Relaxed structures: amorphous Sb43Ge21Se36

A learned potential made each cell by melting and quenching, and DFT then relaxed it at 0 K.

A cell of the glass, with its volume free (Ge21Sb42Se35), relaxed in r2SCAN+rVV10:
98
Lattice="14.2076 0 0 0 14.2076 0 0 0 14.2076" pbc="T T T"
Sb 5.197 0.066 0.029
Sb 2.754 1.535 0.102
Se 5.903 3.495 0.053
Ge 7.909 12.212 0.085
Sb 13.89 5.736 0.19
Ge 5.438 5.773 0.513
Se 9.496 7.373 0.493
Sb 0.738 13.731 0.545
Sb 9.864 3.733 0.722
Sb 1.949 9.265 0.671
Se 6.22 9.159 0.802
Se 13.862 2.957 0.989
Sb 8.166 0.449 1.246
Sb 10.992 1.093 1.234
Ge 7.323 7.137 1.375
Sb 13.265 10.352 1.579
Ge 7.395 3.028 1.907
Ge 7.603 10.701 2
Se 4.473 12.677 1.987
Sb 10.849 5.965 2.288
Se 4.023 5.82 2.429
Se 0.88 6.801 2.381
Sb 11.336 12.108 2.858
Sb 3.361 1.279 3.031
Sb 3.504 10.051 2.991
Ge -0.001 2.898 3.293
Sb 12.993 8.02 3.284
Sb 9.731 9.718 3.299
Sb 1.052 11.469 3.521
Se 13.634 0.644 3.816
Se 7.577 6.866 3.77
Ge 7.594 14.071 3.802
Sb 6.213 11.776 3.981
Se 2.139 3.418 4.099
Sb 5.937 2.054 4.196
Ge 5.247 6.629 4.324
Se 12.424 4.082 4.363
Se 9.735 14.057 4.91
Sb 3.45 8.338 5.436
Sb 2.884 13.544 5.442
Sb 0.201 9.574 5.497
Se 8.447 10.457 5.469
Se 8.807 3.182 5.593
Sb 12.152 11.457 5.615
Se 5.145 4.654 5.759
Ge 0.48 0.522 5.946
Se 1.062 5.945 6.214
Ge 13.55 4.452 6.434
Sb 10.581 7.013 6.692
Ge 9.66 12.274 6.705
Ge 7.33 4.657 6.814
Sb 4.929 10.371 6.841
Se 6.955 14.043 7.014
Se 13.235 13.246 7.134
Sb 4.605 1.037 7.222
Ge 8.416 1.717 7.489
Se 0.066 2.382 7.479
Sb 7.789 7.182 7.577
Sb 2.372 11.494 7.553
Se 11.673 9.021 7.937
Se 11.744 5.066 8.003
Sb 4.001 6.772 8.471
Se 10.216 0.904 8.687
Se 7.055 3.251 8.733
Sb 2.864 3.342 9.063
Sb 1.194 7.149 9.072
Se 8.152 10.482 9.152
Sb 4.006 13.208 9.246
Se 4.564 9.259 9.427
Ge 10.369 9.843 9.764
Se 11.55 11.943 10.113
Se 0.67 10.608 10.244
Se 0.053 0.591 10.319
Sb 7.748 6.448 10.398
Sb 0.695 4.666 10.471
Sb 11.169 2.98 10.551
Sb 7.614 13.618 10.58
Sb 2.549 0.976 10.762
Ge 5.125 5.846 10.758
Ge 12.386 6.971 10.902
Se 4.672 3.515 10.988
Sb 6.753 9.137 11.015
Ge 1.626 8.594 11.314
Se 10.374 8.428 11.589
Ge 9.957 12.935 11.687
Sb 8.795 3.707 12.014
Se 7.424 1.443 12.194
Sb 13.391 11.21 12.269
Se 11.631 5.085 12.389
Ge 13.665 13.863 12.422
Sb 5.924 12.095 12.462
Sb 11.318 0.853 12.596
Se 13.866 8.035 12.748
Ge 3.698 9.124 12.748
Ge 4.009 6.65 12.835
Sb 2.088 4.71 12.971
Se 1.832 11.663 13.513
Se 10.068 11.472 13.589

A cell of the glass, with its volume free (Ge21Sb44Se37), relaxed in r2SCAN+rVV10:
102
Lattice="14.3858 0 0 0 14.3858 0 0 0 14.3858" pbc="T T T"
Sb 10.976 1.309 0.041
Sb 11.955 7.765 0.134
Se 8.527 2.667 0.175
Ge 3.59 11.173 0.155
Se 11.745 11.704 0.24
Se 12.233 3.604 0.296
Sb 5.22 7.45 0.445
Sb 2.78 13.781 0.403
Sb 10.415 5.418 0.925
Se 5.865 11.443 1.019
Ge 0.422 9.805 1.137
Sb 5.914 4.819 1.349
Se 9.043 9.247 1.286
Ge 13.05 13.304 1.401
Se 2.661 2.942 1.62
Sb 0.887 5.78 1.577
Se 2.763 9.659 1.822
Sb 10.138 11.854 2.323
Sb 13.396 7.704 2.632
Sb 6.763 8.788 2.65
Se 0.358 12.037 2.645
Se 5.601 1.245 2.807
Se 11.575 14.111 3.079
Sb 8.007 0.315 3.185
Sb 1.435 1.299 3.172
Sb 7.793 6.092 3.182
Sb 13.668 4.118 3.371
Sb 4.164 4.142 3.511
Sb 3.714 13.895 3.523
Se 11.574 9.974 3.567
Sb 11.275 5.694 3.659
Sb 2.537 6.5 3.849
Se 9.075 2.627 4.165
Ge 13.384 11.144 4.547
Sb 5.995 11.421 4.825
Se 4.49 9.207 4.914
Se 6.322 5.637 5.309
Se 8.869 8.262 5.445
Se 0.691 9.663 5.356
Se 1.983 2.541 5.521
Se 7.924 13.804 5.584
Sb 0.809 4.991 5.656
Sb 8.753 10.937 5.654
Ge 10.326 0.885 5.84
Se 12.391 2.758 5.981
Ge 14.249 1.055 6.109
Se 12.592 12.641 6.215
Sb 2.611 13.129 6.194
Se 5.808 1.903 6.417
Sb 7.83 3.452 6.455
Sb 13.996 7.786 6.962
Ge 5.354 8.538 7.045
Ge 7.509 7.16 7.139
Se 10.477 5.504 7.302
Sb 11.51 9.199 7.315
Sb 5.194 12.538 7.345
Ge 4.242 3.344 7.683
Se 3.869 6.709 7.762
Se 9.425 1.653 8.053
Sb 1.4 10.983 8.237
Ge 13.077 11.226 8.207
Sb 11.554 3.375 8.432
Ge 2.095 0.024 8.502
Sb 8.253 11.151 8.526
Se 0.042 1.315 8.57
Se 4.591 10.298 8.553
Sb 10.827 7.182 9.286
Se 3.776 1.48 9.379
Se 6.194 4.265 9.373
Se 13.69 5.212 9.358
Sb 1.26 8.32 9.374
Ge 1.275 3.536 9.626
Ge 8.554 8.66 9.551
Se 12.32 12.831 9.84
Ge 4.873 6.33 9.931
Sb 6.893 0.149 9.988
Se 1.765 12.734 10.204
Ge 10.175 11.93 10.256
Sb 6.205 8.44 10.872
Ge 6.523 2.559 11.212
Sb 13.55 8.992 11.238
Se 3.227 5.74 11.524
Ge 9.029 13.793 11.458
Se 10.007 5.088 11.635
Sb 10.251 9.606 11.609
Sb 5.117 12.978 11.602
Se 10.554 1.349 11.679
Se 0.643 2.598 11.845
Sb 12.702 4.404 11.776
Sb 2.743 0.844 12.101
Ge 8.798 3.09 12.236
Sb 3.14 9.87 12.233
Sb 14.083 6.702 12.935
Sb 0.543 10.929 12.906
Sb 7.398 6.961 13.023
Sb 4.645 2.73 13.172
Ge 6.873 11.545 13.202
Ge 2.784 7.39 13.438
Ge 8.279 9.457 13.36
Se 8.672 13.09 13.717
Sb 5.52 0.19 14.231
Se 13.82 0.517 14.32

A cell of the glass, with its volume free (Ge21Sb42Se35), relaxed in r2SCAN+rVV10:
98
Lattice="14.2667 0 0 0 14.2667 0 0 0 14.2667" pbc="T T T"
Ge 12.307 7.098 -0.001
Ge 4.361 4.645 0.189
Se 12.781 13.134 0.181
Sb 5.48 2.215 0.745
Se 7.74 10.061 0.709
Se 10.48 8.209 1.009
Sb 9.994 11.404 1.014
Se 8.966 13.852 1.017
Sb 8.146 3.217 1.134
Se 14.22 7.444 1.346
Sb 4.101 8.166 1.254
Se 2.059 2.228 1.454
Ge 14.104 3.494 1.509
Sb 2.907 5.661 2.196
Sb 7.35 5.835 2.165
Sb 1.695 10.477 2.235
Sb 2.091 13.405 2.275
Ge 13.712 13.936 2.278
Sb 5.725 12.961 2.554
Sb 13.146 10.472 2.709
Se 12.746 1.766 2.77
Ge 7.147 10.721 2.937
Sb 10.511 6.683 3.134
Sb 4.676 2.341 3.493
Sb 13.494 6.353 3.672
Sb 5.125 5.18 3.934
Sb 9.541 11.408 3.945
Sb 5.809 8.715 4.146
Se 12.881 12.645 4.13
Ge 10.35 8.948 4.594
Sb 9.335 0.636 4.662
Sb 10.411 3.355 4.682
Se 3.664 9.914 4.926
Sb 13.01 8.876 5.079
Sb 6.592 1.071 5.215
Sb 4.813 12.257 5.277
Se 1.371 3.275 5.359
Se 2.583 13.389 5.794
Se 1.952 6.971 5.921
Se 7.472 6.556 6.041
Sb 14.072 1.345 6.315
Se 6.942 9.849 6.394
Ge 8.859 8.45 6.469
Se 12.694 5.465 6.681
Ge 12.053 3.113 6.813
Sb 9.108 4.763 6.819
Ge 0.816 5.11 6.78
Sb 3.667 1.253 7.05
Ge 7.181 2.972 7.014
Sb 0.914 9.545 7.075
Ge 9.349 0.124 7.33
Se 11.627 13.989 7.736
Se 13.968 11.823 7.781
Se 5.193 3.906 7.906
Sb 10.77 11.293 8.001
Sb 8.031 12.195 8.199
Sb 3.911 7.278 8.444
Se 9.949 8.561 8.569
Sb 4.516 10.208 8.704
Sb 1.392 1.264 8.816
Se 5.149 14.173 8.807
Se 8.542 1.893 8.899
Se 14.003 8.313 9
Ge 10.828 3.015 9.098
Se 1.205 4.634 9.069
Ge 1.29 12.856 9.229
Ge 1.556 6.967 9.736
Ge 6.407 4.4 10.029
Sb 7.799 7.507 9.976
Se 10.712 5.198 10.078
Se 2.717 11.237 10.347
Se 11.952 1.859 10.797
Se 5.072 6.389 10.757
Sb 11.686 11.601 10.755
Ge 7.62 11.939 10.866
Sb 6.163 9.697 11.033
Ge 4.458 0.31 11.057
Se 0.145 13.466 11.284
Sb 10.366 14.117 11.317
Se 5.108 2.667 11.581
Se 9.521 10.966 12.063
Ge 2.202 0.035 12.227
Sb 3.009 4.175 12.186
Se 9.124 7.472 12.234
Se 12.966 7.894 12.153
Ge 9.892 5.199 12.327
Sb 1.092 6.741 12.38
Sb 6.514 13.711 12.631
Se 8.205 3.578 12.772
Sb 2.979 8.868 12.91
Ge 1.71 2.181 13.332
Se 13.726 2.823 13.369
Sb 0.901 10.648 13.728
Sb 11.01 0.72 14.042
Sb 6.064 6.648 14.025
Ge 2.554 12.706 14.014
Se 11.353 4.88 14.212
Sb 5.01 11.734 14.22

A cell of the glass, with its volume free (Ge21Sb44Se37), relaxed in r2SCAN+rVV10:
102
Lattice="14.4508 0 0 0 14.4508 0 0 0 14.4508" pbc="T T T"
Ge 7.642 10.114 0.229
Sb 1.465 12.589 0.238
Sb 4.005 5.512 0.353
Sb 7.725 7.442 0.42
Sb 11.914 13.668 0.4
Sb 6.718 2.643 0.615
Se 8.342 0.588 0.722
Sb 0.784 2.058 0.701
Sb 3.746 9.354 0.688
Se 4.486 1.373 0.79
Sb 12.76 3.367 1.394
Sb 13.311 9.57 1.353
Sb 10.089 6.389 1.73
Sb 10.513 11.033 2.088
Se 4.722 12.135 2.142
Sb 5.452 7.455 2.156
Sb 7.577 11.826 2.309
Se 0.847 8.063 2.436
Sb 12.591 0.768 2.708
Ge 4.668 14.387 2.722
Ge 10.153 8.612 3.16
Ge 6.908 2.835 3.311
Se 2.77 3.753 3.348
Sb 14.101 11.549 3.503
Se 9.268 3.098 3.598
Se 2.452 0.192 3.694
Sb 9.861 0.562 3.659
Sb 6.342 9.931 4.113
Se 6.343 0.641 4.263
Ge 3.954 5.712 4.28
Se 12.119 5.773 4.297
Ge 14.364 9.039 4.401
Se 11.662 11.85 4.413
Se 6.289 4.761 4.556
Ge 12.073 8.091 4.644
Ge 0.089 5.233 4.659
Se 8.278 8.219 4.66
Sb 3.315 2.153 5.295
Se 3.031 10.864 5.269
Se 13.497 3.052 5.374
Sb 1.508 12.949 5.904
Sb 1.757 8.206 6.119
Se 6.684 11.753 6.137
Se 10.35 1.137 6.182
Sb 9.481 10.445 6.478
Sb 0.752 1.739 6.7
Se 3.713 5.05 6.898
Se 9.535 5.474 7.002
Se 11.662 8.82 6.973
Sb 11.896 13.697 7.013
Se 14.399 6.366 7.065
Ge 4.475 11.579 7.12
Sb 5.635 6.878 7.457
Se 3.484 13.739 7.507
Se 0.017 11.484 7.907
Sb 5.925 2.28 8.02
Sb 7.787 14.417 8.061
Ge 1.768 5.4 8.3
Ge 10.109 7.377 8.312
Se 8.291 9.007 8.326
Ge 1.519 9.632 8.332
Se 10.3 12.132 8.341
Sb 11.198 3.974 8.419
Se 1.125 3.169 8.885
Sb 6.958 4.819 9.098
Se 12.126 0.579 9.242
Ge 3.762 10.343 9.161
Ge 9.752 0.798 9.729
Ge 4.571 8.047 9.666
Se 6.469 13.059 9.856
Se 0.358 8.521 10.07
Se 9.431 3.119 10.154
Sb 11.722 6.247 10.224
Sb 0.276 12.873 10.175
Ge 4.936 1.952 10.497
Sb 2.303 6.78 10.549
Sb 4.517 4.568 10.658
Se 11.563 9.537 10.73
Ge 9.201 10.348 11.165
Sb 2.495 1.043 11.277
Sb 2.53 11.38 11.284
Se 8.359 7.963 11.38
Se 12.811 2.585 11.743
Sb 14.343 4.732 11.733
Ge 5.977 8.01 11.779
Se 9.648 13.965 11.786
Sb 12.693 11.568 11.89
Se 6.771 1.739 12.031
Ge 7.034 13.7 12.195
Sb 9.918 5.42 12.397
Sb 6.133 5.534 12.825
Sb 3.687 13.446 12.914
Sb 2.181 3.395 13.016
Sb 5.515 10.319 13.065
Sb 14.218 0.053 13.338
Sb 0.358 10.209 13.377
Ge 11.33 3.264 13.505
Ge 10.25 0.974 13.713
Se 9.644 10.882 13.669
Sb 11.544 7.378 13.844
Se 2.592 7.453 13.76
Se 13.749 5.868 14.021

A cell of the glass, with its volume free (Ge21Sb42Se35), relaxed in r2SCAN+rVV10:
98
Lattice="14.2541 0 0 0 14.2541 0 0 0 14.2541" pbc="T T T"
Ge 3.459 1.058 0.338
Sb 7.65 6.033 0.327
Ge 4.079 7.006 0.528
Sb 6.794 3.206 0.639
Sb 13.894 9.023 0.581
Se 4.696 9.428 0.616
Sb 13.493 3.362 0.672
Se 1.509 7.003 0.894
Sb 12.756 0.52 1.143
Se 11.003 4.23 1.43
Se 0.922 11.136 1.482
Sb 4.141 3.294 1.705
Sb 8.5 10.748 1.685
Sb 6.625 13.002 1.827
Se 2.696 14.063 2.316
Se 10.555 7.745 2.606
Se 8.276 0.588 2.728
Ge 8.275 7.008 2.764
Ge 4.641 9.182 3.027
Se 4.478 6.711 3.101
Sb 10.631 12.685 3.097
Ge 2.014 5.906 3.24
Ge 7.147 9.197 3.365
Ge 2.025 9.543 3.356
Sb 14.224 0.319 3.617
Sb 14.212 3.204 3.595
Sb 4.256 1.34 3.818
Se 12.278 10.721 3.865
Se 5.755 12.393 4.179
Se 11.607 0.56 4.569
Ge 10.632 9.108 4.605
Se 6.585 3.789 4.66
Ge 8.329 5.431 4.694
Se 0.884 7.698 4.685
Ge 12.32 5.829 4.771
Se 10.292 4.057 4.863
Se 1.822 11.522 4.93
Sb 7.381 0.1 5.303
Ge 9.125 12.326 5.293
Sb 2.08 2.412 5.413
Se 3.142 4.773 5.599
Sb 8.276 9.85 5.686
Se 11.614 7.701 6.24
Ge 9.278 2.277 6.418
Ge 5.363 4.446 6.607
Sb 13.986 11.06 6.625
Se 8.241 6.809 6.656
Sb 13.569 4.478 6.923
Ge 3.206 11.454 6.937
Ge 11.828 14.111 6.866
Se 5.257 10.307 7.044
Ge 4.02 8.133 7.125
Se 10.575 12.134 7.236
Sb 1.222 6.607 7.278
Se 3.57 13.736 7.264
Se 14.054 13.561 7.423
Ge 5.997 6.639 7.536
Se 11.052 1.727 8.067
Se 8.304 3.768 8.097
Sb 4.44 2.582 8.285
Se 1.584 10.694 8.536
Sb 7.298 13.811 8.536
Sb 13.546 8.08 8.905
Sb 11.915 5.693 8.986
Ge 4.806 13.142 9.284
Sb 0.257 2.632 9.407
Sb 8.293 9.355 9.555
Sb 6.992 2.189 9.672
Sb 2.586 4.415 9.691
Sb 3.349 8.551 9.826
Sb 6.466 5.728 10.063
Se 10.724 9.785 10.407
Se 8.663 6.972 10.568
Ge 4.525 10.95 10.616
Sb 9.095 13.02 10.722
Sb 3.965 0.857 10.839
Sb 1.171 0.362 11.032
Sb 0.963 7.289 11.075
Sb 13.091 4.347 11.313
Se 11.971 0.237 11.466
Sb 10.201 3.73 11.502
Se 5.003 7.343 11.482
Sb 7.101 11.06 11.63
Sb 13.041 12.036 12.014
Se 0.638 9.51 12.478
Se 3.229 11.692 12.543
Se 5.638 3.422 12.562
Sb 3.201 4.526 12.589
Se 8.232 0.205 12.718
Ge 10.337 9.197 12.733
Se 11.641 7.166 13.093
Sb 4.957 13.592 13.052
Sb 10.506 1.462 13.243
Sb 1.522 2.217 13.191
Ge 10.155 5.298 13.738
Sb 7.765 9.116 13.66
Se 11.536 10.992 13.907
Sb 0.525 13.229 13.994

A cell of the glass, with its volume free (Ge21Sb44Se37), relaxed in r2SCAN+rVV10:
102
Lattice="14.5143 0 0 0 14.5143 0 0 0 14.5143" pbc="T T T"
Ge 6.022 7.55 0.045
Sb 9.244 2.785 0.108
Sb 2.073 7.781 0.169
Se 13.077 7.417 0.441
Sb 13.837 1.475 0.555
Se 10.796 10.031 0.756
Se 7.861 13.092 0.896
Sb 5.299 9.938 0.995
Sb 4.01 1.389 1.402
Se 0.703 3.555 1.4
Ge 11.813 5.698 1.456
Ge 9.211 8.38 1.547
Ge 13.241 12.369 1.873
Se 11.183 13.906 1.874
Sb 5.638 5.883 2.172
Sb 4.878 13.257 2.274
Se 0.418 14.295 2.325
Sb 2.579 6.047 2.365
Ge 13.371 4.345 2.727
Sb 8.429 4.651 2.661
Sb 7.461 9.923 2.855
Sb 0.962 10.198 2.908
Sb 10.288 6.72 3.395
Se 12.146 2.438 3.516
Se 4.905 2.325 3.662
Sb 2.598 12.345 3.834
Sb 9.928 12.539 3.83
Ge 6.269 7.793 3.927
Se 8.011 0.555 4.208
Sb 11.811 10.304 4.152
Ge 5.668 0.171 4.426
Sb 1.862 7.9 4.384
Ge 14.084 0.751 4.645
Se 1.533 2.27 4.604
Se 13.637 5.536 4.777
Se 4.736 10.922 5.035
Ge 7.811 4.756 5.273
Ge 4.336 8.532 5.288
Ge 12.057 3.846 5.616
Se 7.899 7.189 5.638
Sb 14.339 10.624 5.588
Se 11.197 14.017 5.596
Se 5.544 4.41 5.999
Sb 1.098 13.201 6.054
Ge 9.184 0.602 6.343
Se 8.144 11.363 6.308
Se 2.401 5.29 6.518
Sb 10.215 9.72 6.543
Ge 1.26 3.163 6.752
Se 5.267 14.14 6.771
Sb 9.468 3.33 6.953
Se 13.482 2.89 7.418
Sb 3.887 11.889 7.396
Sb 11.987 11.627 7.733
Sb 13.166 7.445 7.765
Sb 4.947 7.762 7.829
Sb 8.113 13.268 8.123
Se 2.486 1.836 8.292
Se 7.265 2.278 8.35
Sb 10.548 6.006 8.307
Sb 2.037 7.224 8.277
Ge 5.882 4.244 8.375
Sb 5.941 10.259 8.902
Se 13.952 14.027 8.933
Sb 10.898 1.953 9.414
Ge 3.739 3.496 9.442
Se 0.816 10.343 9.503
Se 10.231 12.55 9.469
Sb 8.843 7.918 9.606
Sb 12.805 9.603 9.674
Sb 13.869 5.396 9.8
Se 3.013 13.322 10.046
Sb 6.618 6.125 10.149
Ge 0.716 12.578 10.29
Sb 2.264 5.467 10.53
Sb 8.386 1.44 10.771
Sb 11.106 4.549 10.771
Se 4.348 9.729 10.966
Sb 12.586 0.354 11.104
Se 4.585 1.906 11.057
Se 14.259 7.385 11.457
Se 14.23 2.32 11.608
Ge 3.857 11.886 11.781
Sb 8.136 4.092 12.037
Sb 10.36 7.511 12.052
Se 7.89 10.319 12.343
Se 5.563 13.257 12.614
Sb 10.459 10.376 12.707
Ge 0.612 13.057 12.748
Ge 5.595 3.255 12.791
Sb 4.11 6.85 12.849
Se 10.198 0.839 13.066
Sb 1.43 1.094 13.169
Se 2.269 11.502 13.513
Sb 0.19 5.888 13.588
Se 3.776 4.442 13.822
Se 13.196 12.253 13.84
Ge 6.714 11.619 13.94
Se 11.366 4.24 14.117
Sb 8.488 6.686 14.111
Ge 10.068 13.091 14.254
Se 6.193 1.667 14.503
